Relaxed structures: Cmcm Pd3S(110) on I4mm BaSrTi2O6(100) [perovskite (110)]

3 cells of Pd3S(110) on 2 of BaSrTi2O6(100), with [1-1-2] along [001]; the film is strained by +2.6% and +0.1% in the plane and −1.0% along its normal. The learned potential PET-MAD placed the film on the substrate, for up to three pairs of terminations. DFT then relaxed up to 6 Å on each side of the interface, with the rest of the substrate held and the rest of the film rigid, and the same atoms of each slab alone.

The interface (14 Ba, 84 O, 54 Pd, 18 S, 14 Sr and 28 Ti atoms), relaxed in r2SCAN+rVV10:
212
Lattice="0 7.928 0 -11.1542 0 0 0 0 46.08" pbc="T T F"
O -9.947 2.054 6.834
O -4.37 2.054 6.834
O -6.817 5.779 6.833
O -1.24 5.779 6.833
Ba -5.58 7.88 7.756
Ba -0.003 7.88 7.756
O -8.384 7.865 7.879
O -2.807 7.865 7.879
Ti -8.642 1.963 7.995
Ti -3.065 1.963 7.995
O -8.35 3.895 7.993
Sr -5.607 3.917 8.005
O -2.773 3.895 7.993
Sr -0.029 3.917 8.005
Ti -8.114 5.895 8.002
Ti -2.537 5.895 8.002
O -6.813 1.905 9.209
O -1.236 1.905 9.209
O -9.941 5.858 9.188
O -4.364 5.858 9.188
O -9.657 1.866 9.484
O -4.08 1.866 9.484
O -7.092 5.955 9.489
O -1.515 5.955 9.489
Ti -5.639 1.982 10.719
Ti -0.062 1.982 10.719
O -5.588 3.871 10.715
O -0.011 3.871 10.715
Ti -11.102 5.98 10.716
Ti -5.525 5.98 10.716
O -11.138 7.843 10.727
O -5.561 7.843 10.727
Ba -8.38 3.931 10.76
Ba -2.803 3.931 10.76
Sr -8.358 7.917 10.751
Sr -2.781 7.917 10.751
O -9.756 1.908 12.122
O -6.975 1.908 12.122
O -4.179 1.908 12.122
O -1.398 1.908 12.122
O -9.764 5.872 12.129
O -6.968 5.872 12.129
O -4.186 5.872 12.129
O -1.391 5.872 12.129
Ti -8.366 1.984 13.519
Ti -2.788 1.984 13.519
O -8.366 3.88 13.519
O -2.788 3.88 13.519
Sr -5.577 3.954 13.519
Sr 0 3.954 13.519
Ti -8.366 5.948 13.519
Ti -2.788 5.948 13.519
O -8.366 7.844 13.519
O -2.788 7.844 13.519
Ba -5.577 7.895 13.519
Ba 0 7.895 13.519
O -9.756 1.908 14.917
O -6.975 1.908 14.917
O -4.179 1.908 14.917
O -1.398 1.908 14.917
O -9.764 5.872 14.91
O -6.968 5.872 14.91
O -4.186 5.872 14.91
O -1.391 5.872 14.91
Ti -5.577 1.984 16.308
Ti 0 1.984 16.308
Ba -8.366 3.931 16.308
O -5.577 3.88 16.308
Ba -2.788 3.931 16.308
O 0 3.88 16.308
Ti -5.577 5.948 16.308
Ti 0 5.948 16.308
O -5.577 7.844 16.308
O 0 7.844 16.308
Sr -8.366 7.918 16.308
Sr -2.788 7.918 16.308
O -9.756 1.908 17.699
O -6.975 1.908 17.699
O -4.179 1.908 17.699
O -1.398 1.908 17.699
O -9.764 5.872 17.706
O -6.968 5.872 17.706
O -4.186 5.872 17.706
O -1.391 5.872 17.706
Ti -8.366 1.984 19.097
Ti -2.788 1.984 19.097
O -8.366 3.88 19.097
O -2.788 3.88 19.097
Sr -5.577 3.954 19.097
Sr 0 3.954 19.097
Ti -8.366 5.948 19.097
Ti -2.788 5.948 19.097
O -8.366 7.844 19.097
O -2.788 7.844 19.097
Ba -5.577 7.895 19.097
Ba 0 7.895 19.097
O -6.961 1.92 20.446
O -1.375 1.928 20.416
O -9.727 1.891 20.548
O -4.16 1.893 20.544
O -9.788 5.861 20.451
O -7.005 5.894 20.548
O -4.21 5.864 20.451
O -1.418 5.891 20.547
Ba -2.784 3.922 21.821
Ti -11.101 1.964 21.918
Ti -5.538 1.968 21.897
O -11.14 3.877 21.905
Ba -8.356 3.915 21.859
O -5.59 3.875 21.896
Ti -5.623 5.982 21.899
Ti -0.021 5.983 21.886
O -5.582 7.843 21.884
O -0.005 7.842 21.876
Sr -8.377 7.917 21.873
Sr -2.792 7.902 21.851
O -1.553 1.875 23.046
O -7.104 1.819 23.134
O -9.618 5.962 23.142
O -4.083 5.944 23.159
O -9.933 1.887 23.432
O -4.368 1.939 23.402
O -6.8 5.875 23.45
O -1.198 5.886 23.451
Ti -2.605 1.91 24.541
O -2.808 3.93 24.546
Ti -2.89 5.829 24.543
O -2.763 0.008 24.613
Ti -8.127 1.965 24.642
Sr -11.134 3.908 24.567
O -8.322 3.87 24.586
Sr -5.526 3.939 24.563
Ti -8.537 5.896 24.602
O -8.367 7.84 24.794
Ba -5.528 7.836 24.954
Ba -0.011 7.828 25.041
O -1.2 2.097 25.626
O -6.792 2.008 25.812
O -9.839 5.661 25.808
O -4.061 5.902 25.912
Pd -5.244 2.408 27.154
Pd -2.506 6.852 27.256
Pd -8.743 0.294 27.392
Pd -9.83 4.325 27.406
Pd -1.377 2.641 27.642
Pd -5.267 5.203 27.585
S -7.06 6.595 27.944
S -10.665 1.249 28.134
S -3.464 3.588 28.092
Pd -4.061 0.559 28.815
Pd -7.701 3.245 28.781
Pd -0.651 5.494 28.799
Pd -1.256 0.309 29.346
Pd -6.822 0.438 29.424
Pd -8.729 5.842 29.367
Pd -3.28 5.586 29.502
Pd -10.533 3.032 29.582
Pd -5 3.072 29.751
Pd -9.569 0.442 30.068
Pd -2.197 2.982 30.125
Pd -6.019 5.639 30.108
S -6.834 2.285 30.746
S -10.432 5.045 30.688
S -3.045 7.531 30.651
Pd -8.576 3.672 31.414
Pd -1.167 6.273 31.407
Pd -4.905 0.887 31.452
Pd -0.372 1.601 31.737
Pd -3.993 4.397 31.83
Pd -7.762 7.006 31.754
S -9.6 0.354 32.411
S -2.152 2.97 32.429
S -5.892 5.644 32.407
Pd -6.721 2.266 33.049
Pd -10.44 4.909 33.049
Pd -3.003 7.551 33.049
Pd -9.483 2.243 33.713
Pd -3.91 2.242 33.713
Pd -7.628 4.884 33.713
Pd -2.047 4.886 33.713
Pd -5.765 7.528 33.713
Pd -0.192 7.527 33.713
Pd -1.077 2.212 34.387
Pd -4.795 4.855 34.387
Pd -8.513 7.497 34.387
S -5.642 1.485 35.038
S -9.36 4.127 35.038
S -1.924 6.77 35.038
Pd -3.74 0.146 35.663
Pd -7.458 2.789 35.663
Pd -0.022 5.431 35.663
Pd -10.345 0.86 35.972
Pd -2.909 3.503 35.972
Pd -6.627 6.146 35.972
S -1.011 2.167 36.717
S -4.729 4.809 36.717
S -8.447 7.452 36.717
Pd -5.559 1.442 37.392
Pd -9.277 4.085 37.392
Pd -1.841 6.727 37.392
Pd -8.268 1.409 37.971
Pd -2.719 1.377 37.982
Pd -6.437 4.019 37.982
Pd -0.832 4.051 37.971
Pd -10.155 6.662 37.982
Pd -4.55 6.694 37.971
Pd -11.018 1.367 38.533
Pd -3.582 4.009 38.533
Pd -7.3 6.652 38.533
S -4.509 0.679 39.257
S -8.227 3.322 39.257
S -0.791 5.964 39.257

The strained slab of Cmcm Pd3S(110) alone (54 Pd and 18 S atoms), relaxed in r2SCAN+rVV10:
72
Lattice="0 7.928 0 -11.1542 0 0 0 0 25.6" pbc="T T F"
Pd -6.202 1.236 6.9
Pd -9.925 3.904 6.9
Pd -2.471 6.546 6.909
S -0.148 1.881 7.107
S -3.856 4.492 7.153
Pd -5.362 6.364 7.182
S -7.563 7.138 7.15
Pd -9.134 1.052 7.251
Pd -1.647 3.772 7.252
Pd -4.005 0.554 8.322
Pd -7.727 3.17 8.322
Pd -0.224 5.888 8.294
Pd -1.284 0.517 8.684
Pd -5.002 3.149 8.724
Pd -8.678 5.759 8.728
Pd -7.02 0.294 9.162
Pd -10.713 2.911 9.151
Pd -3.263 5.569 9.16
Pd -2.384 2.849 9.638
Pd -6.057 5.546 9.622
Pd -9.857 0.153 9.652
S -6.648 2.284 10.2
S -10.367 4.908 10.188
S -2.919 7.569 10.195
Pd -4.816 1.005 10.896
Pd -8.536 3.65 10.9
Pd -1.082 6.296 10.885
Pd -0.415 1.582 11.27
Pd -4.132 4.224 11.272
Pd -7.849 6.867 11.274
S -9.579 0.352 11.918
S -2.145 2.996 11.914
S -5.864 5.639 11.909
Pd -6.696 2.276 12.533
Pd -10.414 4.919 12.533
Pd -2.978 7.562 12.533
Pd -9.457 2.253 13.197
Pd -3.884 2.252 13.197
Pd -7.602 4.895 13.197
Pd -2.021 4.896 13.197
Pd -5.739 7.539 13.197
Pd -0.166 7.537 13.197
Pd -1.051 2.222 13.871
Pd -4.769 4.865 13.871
Pd -8.487 7.508 13.871
S -5.617 1.495 14.523
S -9.335 4.138 14.523
S -1.899 6.78 14.523
Pd -3.714 0.156 15.147
Pd -7.432 2.799 15.147
Pd -11.15 5.442 15.147
Pd -10.319 0.871 15.456
Pd -2.883 3.513 15.456
Pd -6.601 6.156 15.456
S -0.985 2.177 16.201
S -4.703 4.819 16.201
S -8.421 7.462 16.201
Pd -5.533 1.453 16.876
Pd -9.251 4.095 16.876
Pd -1.815 6.738 16.876
Pd -8.243 1.419 17.455
Pd -2.693 1.387 17.466
Pd -6.411 4.03 17.466
Pd -0.806 4.062 17.455
Pd -10.129 6.672 17.466
Pd -4.525 6.704 17.455
Pd -10.992 1.377 18.017
Pd -3.556 4.02 18.017
Pd -7.274 6.662 18.017
S -4.484 0.689 18.741
S -8.202 3.332 18.741
S -0.766 5.975 18.741

The interface (14 Ba, 84 O, 54 Pd, 18 S, 14 Sr and 28 Ti atoms), relaxed in r2SCAN+rVV10:
212
Lattice="0 7.928 0 -11.1542 0 0 0 0 46.08" pbc="T T F"
O -6.817 5.779 6.85
O -1.24 5.779 6.85
O -9.947 2.054 6.851
O -4.37 2.054 6.851
Ba -5.58 7.88 7.773
Ba -0.003 7.88 7.773
O -8.384 7.865 7.895
O -2.807 7.865 7.895
Ti -8.642 1.963 8.011
Ti -3.065 1.963 8.011
O -8.35 3.895 8.01
Sr -5.607 3.917 8.022
O -2.773 3.895 8.01
Sr -0.029 3.917 8.022
Ti -8.114 5.895 8.018
Ti -2.537 5.895 8.018
O -6.813 1.905 9.225
O -1.236 1.905 9.225
O -9.941 5.858 9.205
O -4.364 5.858 9.205
O -9.657 1.866 9.5
O -4.08 1.866 9.5
O -7.092 5.955 9.506
O -1.515 5.955 9.506
Ti -5.639 1.982 10.735
Ti -0.062 1.982 10.735
O -5.588 3.871 10.732
O -0.011 3.871 10.732
Ti -11.102 5.98 10.732
Ti -5.525 5.98 10.732
O -11.138 7.843 10.743
O -5.561 7.843 10.743
Ba -8.38 3.931 10.776
Ba -2.803 3.931 10.776
Sr -8.358 7.917 10.768
Sr -2.781 7.917 10.768
O -9.756 1.908 12.138
O -6.975 1.908 12.138
O -4.179 1.908 12.138
O -1.398 1.908 12.138
O -9.764 5.872 12.145
O -6.968 5.872 12.145
O -4.186 5.872 12.145
O -1.391 5.872 12.145
Ti -8.366 1.984 13.536
Ti -2.788 1.984 13.536
O -8.366 3.88 13.536
O -2.788 3.88 13.536
Sr -5.577 3.954 13.536
Sr 0 3.954 13.536
Ti -8.366 5.948 13.536
Ti -2.788 5.948 13.536
O -8.366 7.844 13.536
O -2.788 7.844 13.536
Ba -5.577 7.895 13.536
Ba 0 7.895 13.536
O -9.756 1.908 14.934
O -6.975 1.908 14.934
O -4.179 1.908 14.934
O -1.398 1.908 14.934
O -9.764 5.872 14.927
O -6.968 5.872 14.927
O -4.186 5.872 14.927
O -1.391 5.872 14.927
Ti -5.577 1.984 16.325
Ti 0 1.984 16.325
Ba -8.366 3.931 16.325
O -5.577 3.88 16.325
Ba -2.788 3.931 16.325
O 0 3.88 16.325
Ti -5.577 5.948 16.325
Ti 0 5.948 16.325
O -5.577 7.844 16.325
O 0 7.844 16.325
Sr -8.366 7.918 16.325
Sr -2.788 7.918 16.325
O -9.756 1.908 17.715
O -6.975 1.908 17.715
O -4.179 1.908 17.715
O -1.398 1.908 17.715
O -9.764 5.872 17.722
O -6.968 5.872 17.722
O -4.186 5.872 17.722
O -1.391 5.872 17.722
Ti -8.366 1.984 19.113
Ti -2.788 1.984 19.113
O -8.366 3.88 19.113
O -2.788 3.88 19.113
Sr -5.577 3.954 19.113
Sr 0 3.954 19.113
Ti -8.366 5.948 19.113
Ti -2.788 5.948 19.113
O -8.366 7.844 19.113
O -2.788 7.844 19.113
Ba -5.577 7.895 19.113
Ba 0 7.895 19.113
O -4.218 5.841 20.378
O -6.935 1.938 20.507
O -4.166 1.902 20.544
O -1.387 1.912 20.509
O -9.769 5.864 20.468
O -9.689 1.883 20.559
O -6.989 5.886 20.553
O -1.394 5.891 20.553
Ti -5.576 1.983 21.85
Ba -2.758 3.896 21.838
Sr -2.765 0.049 21.869
O -11.105 3.871 21.896
Ba -8.357 3.936 21.895
O -5.555 3.86 21.939
Ti -5.63 5.993 21.945
Ti -0.02 5.972 21.88
O -11.14 7.854 21.909
Sr -8.367 7.92 21.929
O -5.602 7.882 21.911
Ti -11.13 1.963 21.976
O -3.92 5.995 22.902
O -9.612 5.989 23.179
O -7.007 1.904 23.294
O -1.336 1.886 23.328
O -9.82 1.918 23.442
O -4.214 1.914 23.374
O -1.159 5.824 23.403
O -6.768 5.873 23.424
Ti -2.943 5.924 24.423
Sr -11.137 3.945 24.542
O -2.67 3.911 24.573
O -8.403 3.963 24.643
O -2.667 7.756 24.591
Ti -8.195 1.967 24.705
Ti -2.866 2.031 24.67
Sr -5.649 3.812 24.675
Ti -8.61 5.867 24.7
O -8.317 7.874 24.786
Ba -0.049 7.89 24.843
Ba -5.509 0.089 24.982
O -4.503 5.741 25.317
O -9.995 5.803 25.841
O -7.011 2.228 26.014
O -3.744 1.741 26.166
Pd -0.727 2.514 27.044
Pd -8.098 7.7 27.062
Pd -4.112 5.476 27.269
S -9.835 1.401 27.389
S -2.255 4.124 27.631
S -6.138 6.55 27.738
Pd -3.076 0.846 28.099
Pd -6.862 2.92 28.122
Pd -10.369 5.775 28.055
Pd -0.269 0.512 28.883
Pd -9.632 3.169 28.883
Pd -5.864 0.529 28.984
Pd -4.021 3.298 28.962
Pd -2.064 5.963 28.998
Pd -7.779 5.72 29.062
Pd -8.659 0.542 29.544
Pd -1.199 3.257 29.608
Pd -4.937 5.861 29.696
S -2.135 0.008 30.059
S -5.81 2.522 30.134
S -9.644 5.072 30.147
Pd -3.904 1.197 30.882
Pd -7.649 3.688 30.866
Pd -0.14 6.471 30.873
Pd -10.497 1.835 31.197
Pd -3.021 4.549 31.232
Pd -6.805 7.152 31.243
S -8.612 0.54 31.864
S -1.149 3.164 31.902
S -4.87 5.816 31.935
Pd -5.719 2.45 32.509
Pd -9.437 5.093 32.509
Pd -2.001 7.736 32.509
Pd -8.48 2.427 33.173
Pd -2.907 2.426 33.173
Pd -6.625 5.069 33.173
Pd -1.044 5.07 33.173
Pd -10.344 7.711 33.173
Pd -4.762 7.713 33.173
Pd -0.099 2.405 33.831
Pd -3.817 5.048 33.831
Pd -7.535 7.69 33.831
S -4.631 1.661 34.483
S -8.349 4.304 34.483
S -0.913 6.947 34.483
Pd -2.719 0.315 35.12
Pd -6.437 2.957 35.12
Pd -10.155 5.6 35.12
Pd -9.367 1.069 35.445
Pd -1.931 3.712 35.445
Pd -5.649 6.355 35.445
S -0.042 2.374 36.16
S -3.76 5.017 36.16
S -7.478 7.66 36.16
Pd -4.543 1.615 36.751
Pd -8.262 4.258 36.751
Pd -0.826 6.9 36.751
Pd -7.366 1.594 37.438
Pd -1.756 1.652 37.445
Pd -11.085 4.236 37.438
Pd -5.474 4.295 37.445
Pd -9.192 6.938 37.445
Pd -3.648 6.879 37.438
Pd -10.121 1.604 38.031
Pd -2.685 4.247 38.031
Pd -6.403 6.889 38.031
S -3.487 0.848 38.838
S -7.205 3.491 38.838
S -10.923 6.134 38.838
Pd -5.314 2.167 39.248
Pd -9.032 4.81 39.248
Pd -1.596 7.452 39.248

The strained slab of Cmcm Pd3S(110) alone (54 Pd and 18 S atoms), relaxed in r2SCAN+rVV10:
72
Lattice="0 7.928 0 -11.1542 0 0 0 0 25.6" pbc="T T F"
Pd -7.907 0.103 6.697
Pd -0.471 2.745 6.699
Pd -4.193 5.383 6.698
S -9.754 1.386 7.119
S -2.318 4.028 7.118
S -6.037 6.671 7.118
Pd -3.105 0.612 7.948
Pd -6.819 3.258 7.949
Pd -10.546 5.89 7.949
Pd -5.84 0.572 8.547
Pd -0.259 0.586 8.534
Pd -9.556 3.214 8.548
Pd -3.976 3.229 8.536
Pd -7.698 5.873 8.533
Pd -2.125 5.858 8.546
Pd -8.63 0.582 9.222
Pd -1.193 3.226 9.222
Pd -4.915 5.865 9.222
S -5.726 2.479 9.788
S -9.444 5.123 9.788
S -2.009 7.765 9.787
Pd -3.859 1.158 10.536
Pd -7.576 3.802 10.535
Pd -0.141 6.444 10.535
Pd -10.482 1.885 10.844
Pd -3.044 4.529 10.844
Pd -6.763 7.17 10.844
S -8.588 0.551 11.502
S -1.152 3.193 11.502
S -4.87 5.836 11.502
Pd -5.699 2.463 12.139
Pd -9.418 5.106 12.139
Pd -1.981 7.749 12.139
Pd -8.461 2.44 12.803
Pd -2.888 2.439 12.803
Pd -6.606 5.082 12.803
Pd -1.025 5.083 12.803
Pd -10.324 7.725 12.803
Pd -4.743 7.726 12.803
Pd -0.08 2.418 13.462
Pd -3.798 5.061 13.462
Pd -7.516 7.703 13.462
S -4.612 1.674 14.114
S -8.33 4.317 14.114
S -0.893 6.96 14.114
Pd -2.7 0.328 14.751
Pd -6.418 2.97 14.751
Pd -10.136 5.613 14.751
Pd -9.347 1.082 15.076
Pd -1.911 3.725 15.076
Pd -5.629 6.368 15.076
S -0.022 2.387 15.791
S -3.74 5.03 15.791
S -7.458 7.673 15.791
Pd -4.524 1.628 16.381
Pd -8.242 4.271 16.381
Pd -0.806 6.913 16.381
Pd -7.347 1.607 17.069
Pd -1.736 1.665 17.075
Pd -11.065 4.25 17.069
Pd -5.455 4.308 17.075
Pd -3.629 6.892 17.069
Pd -9.172 6.951 17.075
Pd -10.101 1.617 17.662
Pd -2.665 4.26 17.662
Pd -6.383 6.902 17.662
S -3.467 0.861 18.469
S -7.185 3.504 18.469
S -10.903 6.147 18.469
Pd -5.295 2.18 18.879
Pd -9.012 4.823 18.879
Pd -1.576 7.465 18.879

The interface (14 Ba, 84 O, 54 Pd, 18 S, 14 Sr and 28 Ti atoms), relaxed in r2SCAN+rVV10:
212
Lattice="0 7.928 0 -11.1542 0 0 0 0 46.08" pbc="T T F"
O -9.947 2.054 6.947
O -4.37 2.054 6.947
O -6.817 5.779 6.946
O -1.24 5.779 6.946
Ba -5.58 7.88 7.869
Ba -0.003 7.88 7.869
O -8.384 7.865 7.992
O -2.807 7.865 7.992
Ti -8.642 1.963 8.107
Ti -3.065 1.963 8.107
O -8.35 3.895 8.106
Sr -5.607 3.917 8.118
O -2.773 3.895 8.106
Sr -0.029 3.917 8.118
Ti -8.114 5.895 8.115
Ti -2.537 5.895 8.115
O -6.813 1.905 9.322
O -1.236 1.905 9.322
O -9.941 5.858 9.301
O -4.364 5.858 9.301
O -9.657 1.866 9.596
O -4.08 1.866 9.596
O -7.092 5.955 9.602
O -1.515 5.955 9.602
Ti -5.639 1.982 10.832
Ti -0.062 1.982 10.832
O -5.588 3.871 10.828
O -0.011 3.871 10.828
Ti -11.102 5.98 10.829
Ti -5.525 5.98 10.829
O -11.138 7.843 10.839
O -5.561 7.843 10.839
Ba -8.38 3.931 10.873
Ba -2.803 3.931 10.873
Sr -8.358 7.917 10.864
Sr -2.781 7.917 10.864
O -9.756 1.908 12.235
O -6.975 1.908 12.235
O -4.179 1.908 12.235
O -1.398 1.908 12.235
O -9.764 5.872 12.242
O -6.968 5.872 12.242
O -4.186 5.872 12.242
O -1.391 5.872 12.242
Ti -8.366 1.984 13.632
Ti -2.788 1.984 13.632
O -8.366 3.88 13.632
O -2.788 3.88 13.632
Sr -5.577 3.954 13.632
Sr 0 3.954 13.632
Ti -8.366 5.948 13.632
Ti -2.788 5.948 13.632
O -8.366 7.844 13.632
O -2.788 7.844 13.632
Ba -5.577 7.895 13.632
Ba 0 7.895 13.632
O -9.756 1.908 15.03
O -6.975 1.908 15.03
O -4.179 1.908 15.03
O -1.398 1.908 15.03
O -9.764 5.872 15.023
O -6.968 5.872 15.023
O -4.186 5.872 15.023
O -1.391 5.872 15.023
Ti -5.577 1.984 16.421
Ti 0 1.984 16.421
Ba -8.366 3.931 16.421
O -5.577 3.88 16.421
Ba -2.788 3.931 16.421
O 0 3.88 16.421
Ti -5.577 5.948 16.421
Ti 0 5.948 16.421
O -5.577 7.844 16.421
O 0 7.844 16.421
Sr -8.366 7.918 16.421
Sr -2.788 7.918 16.421
O -9.756 1.908 17.812
O -6.975 1.908 17.812
O -4.179 1.908 17.812
O -1.398 1.908 17.812
O -9.764 5.872 17.819
O -6.968 5.872 17.819
O -4.186 5.872 17.819
O -1.391 5.872 17.819
Ti -8.366 1.984 19.209
Ti -2.788 1.984 19.209
O -8.366 3.88 19.209
O -2.788 3.88 19.209
Sr -5.577 3.954 19.209
Sr 0 3.954 19.209
Ti -8.366 5.948 19.209
Ti -2.788 5.948 19.209
O -8.366 7.844 19.209
O -2.788 7.844 19.209
Ba -5.577 7.895 19.209
Ba 0 7.895 19.209
O -4.212 5.86 20.517
O -6.954 1.921 20.57
O -1.375 1.916 20.565
O -9.776 5.864 20.557
O -6.997 5.889 20.642
O -9.713 1.89 20.666
O -4.155 1.889 20.669
O -1.416 5.901 20.669
Ba -2.782 3.922 21.917
Sr -2.788 7.893 21.916
Ti -11.082 1.984 22.018
Ti -5.578 1.978 21.994
O -11.133 3.871 22.002
Ba -8.358 3.931 21.987
O -5.594 3.865 21.986
Ti -5.636 5.971 22.013
Ti -0.029 5.981 22.032
O -11.14 7.853 22.017
Sr -8.38 7.901 22.016
O -5.593 7.855 22.006
O -4.053 5.926 23.139
O -9.595 5.934 23.241
O -7.116 1.848 23.277
O -1.451 1.908 23.267
O -6.797 5.857 23.531
O -9.912 1.921 23.568
O -4.408 1.973 23.57
O -1.127 5.868 23.575
O -2.809 7.905 24.529
Ti -2.701 1.906 24.573
O -2.788 3.94 24.581
Ti -2.956 5.866 24.601
O -8.288 3.9 24.746
Ti -8.61 5.9 24.75
Ti -8.165 2.006 24.782
Sr -0.111 3.843 24.802
Sr -5.536 3.93 24.76
O -8.381 7.787 24.863
Ba -5.567 7.815 24.957
Ba -0.04 0.027 25.091
O -4.169 5.827 25.82
O -6.792 1.923 25.944
O -10.03 5.715 25.879
O -1.703 2.083 26.048
S -9.619 2.298 27.207
S -6.243 5.136 27.395
S -2.311 7.469 27.416
Pd -2.739 2.661 27.842
Pd -7.028 0.947 27.866
Pd -10.561 5.726 27.919
Pd -4.16 0.355 28.504
Pd -0.205 3.063 28.548
Pd -9.744 0.454 28.574
Pd -5.843 3.234 28.635
Pd -2.26 5.589 28.626
Pd -7.922 5.809 28.698
Pd -8.613 3.137 29.134
Pd -1.246 0.485 29.168
Pd -4.995 5.839 29.167
S -5.78 1.253 29.807
S -2.015 3.701 29.815
S -9.666 6.566 29.896
Pd -3.84 2.487 30.473
Pd -0.22 5.201 30.525
Pd -7.595 7.921 30.463
Pd -3.037 7.124 30.833
Pd -10.468 1.854 30.86
Pd -6.797 4.525 30.87
S -1.167 0.558 31.53
S -8.612 3.201 31.496
S -4.881 5.84 31.514
Pd -5.723 1.291 32.124
Pd -1.991 3.862 32.133
Pd -9.442 6.587 32.148
Pd -8.475 1.303 32.813
Pd -2.901 1.304 32.813
Pd -10.338 3.947 32.813
Pd -4.756 3.945 32.813
Pd -6.62 6.589 32.813
Pd -1.038 6.588 32.813
Pd -0.093 1.325 33.472
Pd -7.529 3.968 33.472
Pd -3.811 6.61 33.472
S -4.645 2.06 34.116
S -0.927 4.703 34.116
S -8.363 7.345 34.116
Pd -6.541 0.92 34.736
Pd -2.823 3.562 34.736
Pd -10.259 6.205 34.736
Pd -9.312 2.525 35.149
Pd -5.594 5.167 35.149
Pd -1.876 7.81 35.149
S -0.101 1.259 35.846
S -7.537 3.901 35.846
S -3.819 6.544 35.846
Pd -4.776 2.475 36.339
Pd -1.058 5.117 36.339
Pd -8.494 7.76 36.339
Pd -1.875 2.299 36.841
Pd -9.311 4.941 36.841
Pd -5.593 7.584 36.841
Pd -7.3 2.098 37.374
Pd -3.582 4.74 37.374
Pd -11.018 7.383 37.374
Pd -10.163 2.115 37.717
Pd -6.445 4.757 37.717
Pd -2.727 7.4 37.717
Pd -4.335 1.488 38.778
Pd -0.617 4.131 38.778
Pd -8.053 6.773 38.778
S -6.451 0.49 38.906
S -2.733 3.133 38.906
S -10.169 5.775 38.906
Pd -1.285 1.25 39.152
Pd -8.721 3.893 39.152
Pd -5.003 6.535 39.152

The strained slab of Cmcm Pd3S(110) alone (54 Pd and 18 S atoms), relaxed in r2SCAN+rVV10:
72
Lattice="0 7.928 0 -11.1542 0 0 0 0 25.6" pbc="T T F"
S -9.67 2.41 6.872
S -5.952 5.053 6.872
S -2.234 7.696 6.872
Pd -6.892 0.465 7.597
Pd -3.174 3.108 7.597
Pd -10.61 5.75 7.597
Pd -4.025 0.452 8.129
Pd -0.307 3.095 8.129
Pd -7.743 5.738 8.129
Pd -9.636 0.51 8.153
Pd -5.918 3.153 8.153
Pd -2.2 5.796 8.153
Pd -1.182 0.547 8.723
Pd -8.618 3.19 8.723
Pd -4.9 5.832 8.723
S -5.74 1.248 9.401
S -2.022 3.89 9.401
S -9.458 6.533 9.401
Pd -3.867 2.557 10.151
Pd -0.149 5.199 10.151
Pd -7.585 7.842 10.151
Pd -10.457 1.879 10.437
Pd -6.739 4.521 10.437
Pd -3.021 7.164 10.437
S -1.149 0.563 11.1
S -8.585 3.206 11.1
S -4.867 5.848 11.1
Pd -5.713 1.269 11.73
Pd -1.995 3.912 11.73
Pd -9.431 6.554 11.73
Pd -8.462 1.304 12.405
Pd -2.889 1.306 12.405
Pd -10.325 3.948 12.405
Pd -4.744 3.947 12.405
Pd -6.607 6.591 12.405
Pd -1.026 6.59 12.405
Pd -0.081 1.327 13.063
Pd -7.517 3.969 13.063
Pd -3.799 6.612 13.063
S -4.633 2.062 13.707
S -0.915 4.704 13.707
S -8.351 7.347 13.707
Pd -6.528 0.921 14.327
Pd -2.81 3.564 14.327
Pd -10.246 6.207 14.327
Pd -9.3 2.526 14.74
Pd -5.582 5.169 14.74
Pd -1.864 7.812 14.74
S -0.088 1.26 15.437
S -7.524 3.903 15.437
S -3.806 6.546 15.437
Pd -4.763 2.476 15.93
Pd -1.045 5.119 15.93
Pd -8.481 7.762 15.93
Pd -1.863 2.3 16.432
Pd -9.299 4.943 16.432
Pd -5.581 7.586 16.432
Pd -7.287 2.099 16.965
Pd -3.569 4.742 16.965
Pd -11.005 7.385 16.965
Pd -10.15 2.116 17.308
Pd -6.432 4.759 17.308
Pd -2.714 7.401 17.308
Pd -4.322 1.49 18.369
Pd -0.605 4.132 18.369
Pd -8.041 6.775 18.369
S -6.439 0.491 18.497
S -2.721 3.134 18.497
S -10.157 5.777 18.497
Pd -1.272 1.252 18.743
Pd -8.708 3.894 18.743
Pd -4.99 6.537 18.743
